Monoclinic Ba2NiI from first principles

This crystal was modelled from Sr2PtI (P21/m; itself a constructed crystal) by replacing Pt by Ni, then replacing Sr by Ba.

Method
VASP relaxed the cell in PBEsol, with PBE PAW potentials (Ni, I, Ba_sv_GW), a 520 eV cutoff, Gaussian smearing of 0.1 eV. A copy was also relaxed with the machine-learned potential PET-OMat-S.

Computing times, on virtual CPUs of a shared Intel Xeon server
Method | k-points | One run
PBEsol (VASP) | 6×9×4 | not given
r2SCAN (VASP) | 6×9×4 | not given
OFR2 (VASP) | 6×9×4 | not given
HSE06 (VASP) | 4×5×3 | not given
PET-OMat-S | n/a | under 1 s on 1 CPU
PBEsol+DMFT (w2dynamics) | 8×6×4 | 27 min on 8 CPUs
One run is the wall time to compute the 8-atom cell from scratch, at fixed geometry with those k-points, plus any analysis of its bands, orbitals and charges, which differs between methods. DMFT's k-points and times are for primitive cells, which can have fewer atoms, and one run covers its bands and all the iterations of its loop.

The properties listed below are for a state with no moment on Ni. The formation energy's elemental references include the I2 molecule. The density of states is a broadened average over interpolated bands, and can be 20% or more from the value at the Fermi level itself.

Structure
{"space_group": "P21/m (No. 11)", "abc_angstrom": [6.952, 4.378, 9.611], "angles": [90, 98.67, 90], "sites": [["Ba", "2e", 0.2079, 0.75, 0.1375], ["Ba", "2e", 0.702, 0.25, 0.2731], ["I", "2e", 0.2365, 0.25, 0.428], ["Ni", "2e", 0.5663, 0.75, 0.0222]]}

Properties
Property | PBEsol | PET-OMat-S
Formation energy (eV/atom) | −0.736 | −0.706
Volume per atom (Å³) | 36.14 | 39.81
Bulk modulus (GPa) | n/a | 12
Density of states at E_F (states/eV per atom) | 0.91 | n/a

It has no band gap in PBEsol. Dynamical mean-field theory (PBEsol+DMFT in w2dynamics; U = 8.9 eV and J = 0.93 eV on Ni d; a static U of 3 eV on I p) describes the paramagnet at 600 K. Such results depend on U and J, and some true Mott insulators stay metals. The paramagnet is a Fermi liquid. It has a mass enhancement of 1.0 and no large unscreened d moment.

Stability
At 0 K, PET-OMat-S finds no imaginary vibration in a supercell of 64 atoms.